Relaxed structures: P42/mnm CoF2(110) on F-43m ZnTe(110)

4 cells of CoF2(110) on 3 of ZnTe(110), with [001] along [001]; the film is strained by −1.5% and −4.3% in the plane and +2.5% along its normal. The learned potential PET-MAD placed the film on the substrate, for up to three pairs of terminations. DFT then relaxed up to 6 Å on each side of the interface, with the rest of the substrate held and the rest of the film rigid, and the same atoms of each slab alone.

The interface (48 Co, 96 F, 27 Te and 27 Zn atoms), relaxed in r2SCAN+rVV10:
198
Lattice="0 6.0853 0 -12.909 0 0 0 0 53.76" pbc="T T F"
Te -10.761 4.4 7.431
Te -6.458 4.4 7.431
Te -2.155 4.4 7.431
Zn -8.611 5.62 8.159
Zn -4.308 5.62 8.159
Zn -0.005 5.62 8.159
Zn -10.759 3.059 9.692
Zn -6.456 3.059 9.692
Zn -2.153 3.059 9.692
Te -8.609 1.528 9.796
Te -4.306 1.528 9.796
Te -0.003 1.528 9.796
Te -10.757 4.547 11.9
Te -6.454 4.547 11.9
Te -2.151 4.547 11.9
Zn -8.605 6.075 11.943
Zn -4.302 6.075 11.943
Zn 0.001 6.075 11.943
Te -8.606 1.521 14.066
Te -4.303 1.521 14.066
Te 0 1.521 14.066
Zn -10.758 3.043 14.066
Zn -6.455 3.043 14.066
Zn -2.151 3.043 14.066
Zn -8.606 0 16.218
Zn -4.303 0 16.218
Zn 0 0 16.218
Te -10.758 4.564 16.218
Te -6.455 4.564 16.218
Te -2.151 4.564 16.218
Te -8.606 1.521 18.369
Te -4.303 1.521 18.369
Te 0 1.521 18.369
Zn -10.758 3.043 18.369
Zn -6.455 3.043 18.369
Zn -2.151 3.043 18.369
Zn -4.304 6.009 20.434
Te -6.517 4.594 20.479
Te -2.09 4.596 20.478
Zn -12.841 0.045 20.574
Zn -8.673 0.047 20.576
Te -10.757 4.509 20.638
Te -4.302 1.66 22.396
Zn -6.531 3.049 22.602
Zn -2.075 3.048 22.597
Te -12.878 1.495 22.818
Te -8.637 1.495 22.822
Zn -10.758 3.09 22.938
Zn -4.296 5.769 23.927
Te -6.255 4.429 24.772
Te -2.34 4.418 24.776
Zn -8.445 5.815 24.81
Zn -0.163 5.815 24.803
Te -10.759 4.545 25.249
F -7.881 0.504 26.729
F -0.752 0.51 26.733
F -7.924 3.563 26.932
F -0.616 3.564 26.961
F -5.577 2.046 27.824
F -3.056 2.058 27.803
Co -7.588 2.036 28.049
Co -10.839 3.615 27.991
Co -4.325 3.595 28.035
F -5.566 5.143 28.041
F -3.07 5.136 28.015
Co -1.055 2.035 28.056
F -9.564 2.057 28.108
Co -7.564 5.085 28.09
Co -1.074 5.092 28.089
Co -4.309 0.59 28.161
F -12 2.006 28.226
Co -10.739 0.523 28.257
F -9.513 5.098 28.355
F -12.039 5.151 28.404
F -1.264 0.548 29.435
F -7.424 0.552 29.432
F -7.36 3.541 29.466
F -1.294 3.549 29.465
F -4.311 0.53 30.129
F -10.787 3.543 30.122
F -4.323 3.548 30.059
F -10.756 0.547 30.224
F -12.743 5.095 31.447
F -8.824 5.091 31.443
Co -7.55 0.532 31.466
Co -1.11 0.531 31.466
F -6.261 2.044 31.519
F -2.396 2.047 31.522
F -12.745 2.05 31.463
Co -10.784 2.069 31.495
F -8.823 2.054 31.458
Co -4.328 2.055 31.481
Co -7.542 3.571 31.461
Co -1.112 3.571 31.462
Co -10.784 5.069 31.468
F -6.262 5.101 31.492
Co -4.329 5.079 31.466
F -2.397 5.097 31.494
F -10.796 0.528 32.813
F -4.341 0.528 32.813
F -10.796 3.571 32.813
F -4.341 3.571 32.813
F -7.568 0.529 33.495
F -1.114 0.529 33.495
F -7.568 3.571 33.495
F -1.114 3.571 33.495
Co -10.796 0.528 34.834
Co -4.341 0.528 34.834
F -12.072 2.046 34.832
F -5.618 2.046 34.832
F -9.52 2.052 34.835
Co -7.569 2.051 34.834
F -3.065 2.052 34.835
Co -1.115 2.051 34.834
Co -10.796 3.571 34.834
Co -4.341 3.571 34.834
F -12.072 5.089 34.832
F -9.52 5.094 34.835
Co -7.569 5.094 34.834
F -5.618 5.089 34.832
F -3.065 5.094 34.835
Co -1.115 5.094 34.834
F -7.569 0.528 36.172
F -1.114 0.528 36.172
F -7.569 3.571 36.172
F -1.114 3.571 36.172
F -10.795 0.529 36.853
F -4.341 0.529 36.853
F -10.795 3.571 36.853
F -4.341 3.571 36.853
Co -7.569 0.528 38.192
Co -1.114 0.528 38.192
F -8.845 2.046 38.191
F -2.391 2.046 38.191
F -12.747 2.052 38.194
Co -10.796 2.051 38.192
F -6.292 2.052 38.194
Co -4.342 2.051 38.192
Co -7.569 3.571 38.192
Co -1.114 3.571 38.192
F -12.747 5.094 38.194
Co -10.796 5.094 38.192
F -8.845 5.089 38.191
F -6.292 5.094 38.194
Co -4.342 5.094 38.192
F -2.391 5.089 38.191
F -10.796 0.528 39.531
F -4.341 0.528 39.531
F -10.796 3.571 39.531
F -4.341 3.571 39.531
F -7.568 0.529 40.212
F -1.114 0.529 40.212
F -7.568 3.571 40.212
F -1.114 3.571 40.212
F -12.07 2.049 41.537
F -5.616 2.049 41.537
Co -7.564 2.05 41.505
Co -1.109 2.05 41.505
F -12.07 5.092 41.537
Co -7.564 5.093 41.505
F -5.616 5.092 41.537
Co -1.109 5.093 41.505
Co -10.794 0.528 41.618
Co -4.34 0.528 41.618
F -9.511 2.049 41.58
F -3.057 2.049 41.58
Co -10.794 3.571 41.618
Co -4.34 3.571 41.618
F -9.511 5.091 41.58
F -3.057 5.091 41.58
F -7.54 0.527 42.858
F -1.085 0.527 42.858
F -7.54 3.57 42.858
F -1.085 3.57 42.858
F -10.835 0.528 43.632
F -4.38 0.528 43.632
F -10.835 3.571 43.632
F -4.38 3.571 43.632
Co -7.565 0.528 44.817
Co -1.11 0.528 44.817
Co -7.565 3.571 44.817
Co -1.11 3.571 44.817
F -8.789 2.05 45.006
F -2.335 2.05 45.006
F -8.789 5.092 45.006
F -2.335 5.092 45.006
F -12.818 2.049 45.122
Co -10.802 2.05 45.108
F -6.364 2.049 45.122
Co -4.348 2.05 45.108
F -12.818 5.091 45.122
Co -10.802 5.092 45.108
F -6.364 5.091 45.122
Co -4.348 5.092 45.108
F -10.77 0.527 46.286
F -4.315 0.527 46.286
F -10.77 3.57 46.286
F -4.315 3.57 46.286

The strained slab of P42/mnm CoF2(110) alone (48 Co and 96 F atoms), relaxed in r2SCAN+rVV10:
144
Lattice="0 6.0853 0 -12.909 0 0 0 0 33.6" pbc="T T F"
F -7.297 0.535 7.08
F -0.841 0.535 7.08
F -7.299 3.578 7.08
F -0.843 3.577 7.079
F -9.623 2.055 7.981
F -3.169 2.055 7.982
F -9.624 5.098 7.981
F -3.169 5.098 7.982
Co -7.598 2.056 8.255
Co -1.143 2.056 8.255
Co -7.598 5.099 8.255
Co -1.143 5.098 8.254
Co -10.8 0.534 8.454
Co -4.345 0.534 8.455
Co -10.799 3.576 8.454
Co -4.344 3.577 8.455
F -12.052 2.055 8.601
F -5.597 2.056 8.6
F -12.051 5.097 8.601
F -5.597 5.098 8.6
F -7.795 0.535 9.682
F -1.342 0.534 9.682
F -7.799 3.577 9.682
F -1.344 3.577 9.682
F -10.659 0.534 10.425
F -4.206 0.534 10.425
F -10.66 3.577 10.425
F -4.205 3.577 10.426
F -12.711 2.056 11.619
F -6.257 2.055 11.619
F -12.712 5.098 11.618
F -6.257 5.097 11.619
Co -7.551 0.533 11.699
Co -1.097 0.535 11.698
Co -7.551 3.576 11.699
Co -1.097 3.577 11.698
Co -10.761 2.056 11.765
F -8.818 2.054 11.843
Co -4.307 2.056 11.765
F -2.364 2.056 11.844
Co -10.761 5.098 11.765
F -8.818 5.097 11.843
Co -4.307 5.098 11.765
F -2.363 5.099 11.843
F -10.781 0.534 13.081
F -4.326 0.534 13.081
F -10.781 3.577 13.081
F -4.326 3.577 13.081
F -7.553 0.535 13.762
F -1.099 0.535 13.762
F -7.553 3.578 13.762
F -1.099 3.578 13.762
Co -10.781 0.534 15.101
Co -4.326 0.534 15.101
F -12.057 2.052 15.1
F -9.505 2.058 15.102
Co -7.554 2.058 15.101
F -5.603 2.052 15.1
F -3.05 2.058 15.102
Co -1.1 2.058 15.101
Co -10.781 3.577 15.101
Co -4.326 3.577 15.101
F -12.057 5.095 15.1
F -9.505 5.101 15.102
Co -7.554 5.1 15.101
F -5.603 5.095 15.1
F -3.05 5.101 15.102
Co -1.1 5.1 15.101
F -7.554 0.534 16.439
F -1.099 0.534 16.439
F -7.554 3.577 16.439
F -1.099 3.577 16.439
F -10.78 0.535 17.121
F -4.326 0.535 17.121
F -10.78 3.578 17.121
F -4.326 3.578 17.121
Co -7.553 0.534 18.46
Co -1.099 0.534 18.46
F -12.732 2.058 18.461
Co -10.781 2.058 18.46
F -8.83 2.052 18.458
F -6.277 2.058 18.461
Co -4.327 2.058 18.46
F -2.376 2.052 18.458
Co -7.553 3.577 18.46
Co -1.099 3.577 18.46
F -12.732 5.101 18.461
Co -10.781 5.1 18.46
F -8.83 5.095 18.458
F -6.277 5.101 18.461
Co -4.327 5.1 18.46
F -2.376 5.095 18.458
F -10.781 0.534 19.798
F -4.326 0.534 19.798
F -10.781 3.577 19.798
F -4.326 3.577 19.798
F -7.553 0.535 20.48
F -1.099 0.535 20.48
F -7.553 3.578 20.48
F -1.099 3.578 20.48
F -12.055 2.055 21.804
F -9.496 2.055 21.847
Co -7.548 2.056 21.773
F -5.601 2.055 21.804
F -3.042 2.055 21.847
Co -1.094 2.056 21.773
F -12.055 5.098 21.804
F -9.496 5.098 21.847
Co -7.548 5.099 21.773
F -5.601 5.098 21.804
F -3.042 5.098 21.847
Co -1.094 5.099 21.773
Co -10.779 0.534 21.885
Co -4.325 0.534 21.885
Co -10.779 3.577 21.885
Co -4.325 3.577 21.885
F -7.525 0.533 23.126
F -1.07 0.533 23.126
F -7.525 3.576 23.126
F -1.07 3.576 23.126
F -10.82 0.534 23.899
F -4.365 0.534 23.899
F -10.82 3.577 23.899
F -4.365 3.577 23.899
Co -7.55 0.535 25.085
Co -1.095 0.535 25.085
Co -7.55 3.577 25.085
Co -1.095 3.577 25.085
F -8.774 2.056 25.273
F -2.32 2.056 25.273
F -8.774 5.099 25.273
F -2.32 5.099 25.273
F -12.803 2.055 25.389
Co -10.787 2.056 25.375
F -6.349 2.055 25.389
Co -4.332 2.056 25.375
F -12.803 5.098 25.389
Co -10.787 5.099 25.375
F -6.349 5.098 25.389
Co -4.332 5.099 25.375
F -10.755 0.534 26.554
F -4.3 0.534 26.554
F -10.755 3.576 26.554
F -4.3 3.576 26.554
